Relaxed structures: Pnma Co2Si(101) on Pa-3 PdAs2(111)

4 cells of Co2Si(101) on 2 of PdAs2(111), with [10-1] along [10-1]; the film is strained by +0.6% and +0.3% in the plane and −0.2% along its normal. The learned potential PET-MAD placed the film on the substrate, for up to three pairs of terminations. DFT then relaxed up to 6 Å on each side of the interface, with the rest of the substrate held and the rest of the film rigid, and the same atoms of each slab alone.

The strained slab of Pnma Co2Si(101) alone (96 Co and 48 Si atoms), relaxed in r2SCAN+rVV10:
144
Lattice="8.4995 0 0 0 14.7215 0 0 0 24" pbc="T T F"
Si 7.236 0.033 6.6
Si 7.236 3.713 6.6
Si 7.236 7.393 6.6
Si 7.235 11.074 6.6
Co 0.434 1.873 6.886
Co 0.434 5.553 6.886
Co 0.434 9.233 6.886
Co 0.435 12.913 6.886
Si 1.838 0.032 7.143
Si 1.839 3.713 7.143
Si 1.839 7.393 7.143
Si 1.839 11.073 7.143
Co 4.93 0.033 7.189
Co 3.135 1.872 7.193
Co 4.93 3.713 7.189
Co 3.134 5.553 7.193
Co 4.93 7.393 7.189
Co 3.135 9.233 7.193
Co 4.929 11.074 7.188
Co 3.135 12.914 7.193
Co 6.668 1.873 7.692
Co 6.668 5.553 7.692
Co 6.668 9.233 7.691
Co 6.668 12.914 7.691
Co 8.387 0.032 8.559
Co 8.387 3.713 8.559
Co 8.387 7.393 8.559
Co 8.387 11.073 8.559
Si 4.665 1.873 8.798
Si 4.665 5.553 8.798
Si 4.665 9.233 8.799
Si 4.665 12.914 8.798
Co 3.321 0.032 9.015
Co 1.528 1.873 9.004
Co 3.321 3.713 9.015
Co 1.528 5.553 9.004
Co 3.321 7.393 9.015
Co 1.528 9.233 9.004
Co 3.321 11.073 9.015
Co 1.528 12.914 9.004
Co 5.972 0.032 9.317
Co 5.972 3.713 9.317
Co 5.972 7.393 9.317
Co 5.972 11.073 9.316
Si 7.71 1.873 9.69
Si 7.709 5.553 9.69
Si 7.709 9.233 9.69
Si 7.709 12.914 9.69
Si 1.495 0.032 10.397
Si 1.495 3.713 10.397
Si 1.495 7.393 10.397
Si 1.495 11.073 10.397
Co 3.229 1.873 10.725
Co 3.229 5.553 10.725
Co 3.229 9.233 10.726
Co 3.229 12.914 10.725
Co 7.695 0.032 11.055
Co 5.862 1.872 11.061
Co 7.695 3.713 11.055
Co 5.862 5.553 11.061
Co 7.695 7.393 11.055
Co 5.862 9.233 11.06
Co 7.695 11.073 11.055
Co 5.862 12.914 11.061
Si 4.533 0.032 11.228
Si 4.533 3.713 11.228
Si 4.533 7.393 11.228
Si 4.533 11.073 11.228
Co 0.865 1.873 11.572
Co 0.865 5.553 11.572
Co 0.865 9.233 11.572
Co 0.865 12.914 11.572
Co 2.547 0.033 12.428
Co 2.547 3.714 12.428
Co 2.547 7.394 12.428
Co 2.547 11.075 12.428
Si 7.399 1.872 12.771
Si 7.399 5.553 12.771
Si 7.399 9.233 12.771
Si 7.399 12.914 12.771
Co 6.079 0.032 12.936
Co 6.079 3.712 12.936
Co 6.079 7.393 12.936
Co 6.079 11.073 12.936
Co 4.245 1.872 12.951
Co 4.245 5.552 12.951
Co 4.245 9.232 12.951
Co 4.245 12.913 12.951
Co 0.195 0.032 13.261
Co 0.195 3.712 13.261
Co 0.195 7.392 13.261
Co 0.195 11.073 13.261
Si 1.95 1.873 13.584
Si 1.95 5.553 13.584
Si 1.95 9.234 13.584
Si 1.95 12.914 13.584
Si 4.229 0.032 14.297
Si 4.229 3.712 14.297
Si 4.229 7.392 14.297
Si 4.229 11.073 14.297
Co 5.985 1.873 14.679
Co 5.985 5.553 14.679
Co 5.985 9.233 14.679
Co 5.985 12.914 14.679
Co 1.913 0.033 14.98
Co 0.133 1.871 14.996
Co 1.913 3.713 14.98
Co 0.133 5.552 14.996
Co 1.913 7.394 14.98
Co 0.133 9.232 14.996
Co 1.913 11.074 14.98
Co 0.133 12.912 14.996
Si 7.285 0.032 15.18
Si 7.285 3.712 15.18
Si 7.285 7.393 15.18
Si 7.285 11.073 15.18
Co 3.561 1.872 15.443
Co 3.561 5.553 15.443
Co 3.561 9.233 15.443
Co 3.561 12.914 15.443
Co 5.29 0.033 16.299
Co 5.29 3.713 16.299
Co 5.29 7.394 16.299
Co 5.29 11.074 16.299
Co 0.338 0.033 16.799
Si 1.629 1.873 16.783
Co 6.996 1.872 16.789
Co 0.338 3.713 16.799
Si 1.629 5.553 16.783
Co 6.996 5.552 16.789
Co 0.338 7.394 16.799
Si 1.629 9.234 16.783
Co 6.996 9.233 16.789
Co 0.338 11.074 16.799
Si 1.629 12.914 16.783
Co 6.996 12.913 16.789
Co 3.023 0.031 17.099
Co 3.023 3.711 17.099
Co 3.023 7.392 17.099
Co 3.023 11.072 17.099
Si 4.708 1.873 17.384
Si 4.708 5.553 17.384
Si 4.708 9.234 17.384
Si 4.708 12.914 17.384
